Relaxed point defects in ZnAl2S4 (P1)

Each is one defect in a periodic cell, named by the atoms that it adds and removes. Nearby atoms may have rearranged, and its site needn't be the most stable one. Unless it was free, the lattice is the bulk crystal's, which may come from another functional.

P in place of one S atom (Al16PS31Zn8, charge +1), loosely relaxed in r2SCAN:
56
Lattice="-7.3777 -6.4881 6.0204 7.3424 -6.4967 -6.0728 7.4254 -6.4472 6.1103" pbc="T T T"
S 7.351 -6.514 -3.845
Al 5.635 -5.359 -3.135
S 1.685 -11.872 -0.772
S 13.049 -11.931 -0.786
S 3.653 -8.691 -0.825
S 7.374 -8.662 -0.8
S 2.843 -5.391 -0.817
P 5.077 -5.298 -0.833
S 5.668 -11.949 -0.75
S 9.118 -11.858 -0.735
Zn 3.68 -12.823 -0.091
Al 1.789 -9.739 -0.075
Al 9.195 -9.693 -0.066
Zn 7.047 -6.541 -0.071
Zn 5.576 -9.809 -0.017
Zn 2.082 -3.292 0.02
S 11.147 -12.988 2.2
S -1.928 -9.679 2.217
S 1.876 -9.72 2.245
S 5.48 -9.688 2.34
S 9.357 -9.629 2.251
S 0.005 -6.454 2.32
S 3.7 -6.484 2.325
S -1.784 -3.238 2.275
S 1.795 -3.196 2.328
S 3.712 -12.896 2.357
S 7.395 -6.471 2.365
S 7.561 -12.857 2.678
Al 3.648 -15.175 3.006
Al 11.039 -15.216 3.035
Al -0.046 -8.744 3.019
Al 7.394 -8.747 3.038
Al 1.629 -11.882 3.062
Al 9.4 -11.756 3.134
Al -2.009 -5.381 3.134
Al 5.421 -5.353 3.092
Al 2.024 -5.312 3.099
Al 5.718 -11.77 3.168
S 3.675 -15.093 5.246
S 7.437 -15.115 5.235
S -3.67 -8.454 5.229
S 1.586 -11.891 5.279
S 7.477 -8.889 5.28
S 3.748 -8.688 5.273
S -0.029 -8.587 5.255
S 5.286 -11.872 5.396
Zn 3.758 -6.475 5.814
Zn 5.586 -16.271 5.989
Al -1.932 -9.582 5.966
Zn 1.878 -9.756 6.057
Al 5.522 -9.728 6.082
Zn 6.964 -13.166 6.153
S -1.787 -9.663 8.294
S 3.726 -12.911 8.375
S 1.787 -9.671 8.403
Al 2.013 -11.8 9.155

P in place of one S atom (Al16PS31Zn8, charge +3), relaxed in r2SCAN:
56
Lattice="-7.3777 -6.4881 6.0204 7.3424 -6.4967 -6.0728 7.4254 -6.4472 6.1103" pbc="T T T"
Al 5.854 -5.436 -4.279
S 7.494 -6.65 -3.643
S 1.685 -11.926 -0.753
S 5.687 -11.928 -0.794
S 9.101 -11.914 -0.797
S 3.619 -8.712 -0.818
S 7.37 -8.677 -0.78
S 2.165 -5.261 -0.694
S 12.895 -11.805 -0.618
Al 1.764 -9.782 -0.105
Zn 0.103 -6.543 -0.054
Zn 5.534 -9.802 0.015
Al 9.156 -9.771 -0.046
P 4.229 -5.582 -0.001
Zn 1.786 -2.978 0.023
S 3.838 -6.278 2.072
S -1.977 -9.794 2.218
S 1.847 -9.716 2.226
S -1.777 -3.243 2.221
S 11.188 -12.962 2.302
S 3.786 -12.914 2.313
S 9.325 -9.652 2.282
S 0.059 -6.534 2.343
S 1.782 -3.158 2.348
S 7.558 -12.94 2.393
S 5.473 -9.703 2.354
Al 11.078 -15.24 3.048
Al 1.929 -5.273 3.048
Al 3.623 -15.132 3.063
Al 1.775 -11.853 3.055
Al 5.795 -11.825 3.094
Al 9.284 -11.801 3.056
Al -0.098 -8.856 3.053
Al 7.358 -8.726 3.054
Al -1.969 -5.39 3.081
Al 5.601 -5.241 3.185
S 7.458 -15.078 5.226
S 3.679 -8.674 5.204
S -3.74 -8.519 5.195
S 3.549 -15.017 5.292
S 2.107 -11.856 5.258
S -0.233 -8.996 5.282
S 7.282 -8.524 5.288
S 5.641 -11.862 5.354
Zn -3.61 -6.369 5.929
Zn 5.515 -15.939 6.001
Zn 0.549 -13.188 6.036
Al 5.484 -9.714 6.019
Zn 3.618 -6.567 5.951
Zn 1.842 -9.741 6.103
Al -2.214 -9.756 6.164
S 0.073 -12.904 8.388
S 3.762 -12.942 8.359
S 1.816 -9.679 8.43
S -1.746 -9.587 8.436
Al 2.105 -11.794 9.194

P in place of one S atom (Al16PS31Zn8, atomic moments summing to 0.5 μB), relaxed in r2SCAN:
56
Lattice="-7.3777 -6.4881 6.0204 7.3424 -6.4967 -6.0728 7.4254 -6.4472 6.1103" pbc="T T T"
S 7.348 -6.488 -3.809
Al 5.616 -5.374 -3.038
S 1.729 -11.863 -0.761
S 5.644 -11.927 -0.797
S 13.042 -11.887 -0.767
S 7.419 -8.685 -0.784
S 3.659 -8.645 -0.82
S 2.014 -5.423 -0.813
S 9.145 -11.892 -0.743
P 5.494 -5.374 -0.713
Al 1.789 -9.714 -0.088
Zn 7.386 -6.53 -0.078
Zn 5.576 -9.783 -0.017
Al 9.205 -9.742 -0.05
Zn 1.865 -3.272 -0.011
S 1.874 -9.714 2.24
S -1.807 -3.236 2.232
S 7.375 -12.953 2.313
S 11.066 -12.955 2.298
S 3.685 -12.927 2.319
S -1.96 -9.7 2.273
S 5.459 -9.69 2.341
S 9.282 -9.703 2.277
S 0.025 -6.461 2.302
S 3.731 -6.439 2.257
S 1.778 -3.207 2.345
Al 3.625 -15.192 3.027
Al 11.036 -15.203 3.039
Al -0.061 -8.738 2.994
Al 1.657 -11.874 3.064
Al 9.1 -11.854 3.096
Al 5.677 -11.817 3.1
Al 7.359 -8.716 3.058
Al -1.983 -5.39 3.074
Al 2.015 -5.339 3.081
Al 5.436 -5.343 3.105
S -0.052 -8.645 5.242
S 3.663 -15.102 5.271
S 7.432 -15.078 5.297
S 1.907 -11.914 5.271
S -3.708 -8.587 5.266
S 3.723 -8.647 5.286
S 7.369 -8.617 5.304
S 5.48 -11.867 5.354
Zn 7.493 -12.898 5.944
Zn 3.785 -6.455 5.911
Zn -3.639 -6.417 5.926
Zn 5.594 -16.223 6.043
Zn 1.87 -9.757 6.048
Al -1.939 -9.663 6.031
Al 5.518 -9.712 6.019
S 0.064 -12.941 8.407
S 3.734 -12.939 8.37
S 1.795 -9.686 8.406
S -1.782 -9.648 8.352
Al 2.04 -11.811 9.172

P in place of one S atom (Al16PS31Zn8, charge +2, atomic moments summing to 0.6 μB), relaxed in r2SCAN:
56
Lattice="-7.3777 -6.4881 6.0204 7.3424 -6.4967 -6.0728 7.4254 -6.4472 6.1103" pbc="T T T"
Al 5.798 -5.427 -4.274
S 7.429 -6.686 -3.713
Al 3.666 -8.774 -3.058
S 9.142 -11.868 -0.878
S 5.676 -11.957 -0.785
S 1.729 -11.9 -0.762
S 3.639 -8.659 -0.805
S 7.338 -8.671 -0.793
S 2.055 -5.384 -0.806
S 12.871 -11.795 -0.558
Al 1.782 -9.754 -0.097
Al 9.137 -9.717 -0.064
Zn 1.848 -3.187 -0.075
Zn 5.545 -9.825 -0.01
Zn 7.179 -6.544 -0.026
P 4.931 -5.571 0.166
S 4.051 -6.243 2.073
S 1.838 -9.757 2.243
S -1.768 -3.246 2.219
S 11.127 -12.967 2.274
S 3.71 -12.894 2.336
S 7.451 -12.929 2.308
S -1.967 -9.779 2.284
S 5.464 -9.684 2.342
S 9.298 -9.675 2.257
S 0.105 -6.515 2.285
S 1.831 -3.171 2.288
Al 2.011 -5.275 2.962
Al 3.629 -15.12 3.071
Al 1.666 -11.894 3.093
Al 5.728 -11.811 3.091
Al 9.171 -11.821 3.071
Al -0.07 -8.802 3.052
Al 7.363 -8.733 3.065
Al -1.916 -5.396 3.085
Al 5.729 -5.205 3.259
S 3.691 -8.707 5.206
S 7.434 -15.097 5.266
S 3.543 -14.973 5.299
S 1.713 -11.947 5.312
S 5.514 -11.894 5.346
S -0.133 -8.784 5.298
S -3.671 -8.589 5.252
S 7.327 -8.589 5.304
Zn 7.526 -12.923 5.92
Zn 3.582 -6.592 5.949
Zn -3.618 -6.421 5.936
Al 5.503 -9.743 6.012
Zn 5.481 -15.915 6.062
Zn 1.858 -9.799 6.082
Al -2.026 -9.678 6.218
S 3.828 -12.97 8.369
S 1.851 -9.702 8.427
S 0.143 -12.915 8.475
S -1.695 -9.523 8.523
Al 2.163 -11.818 9.181
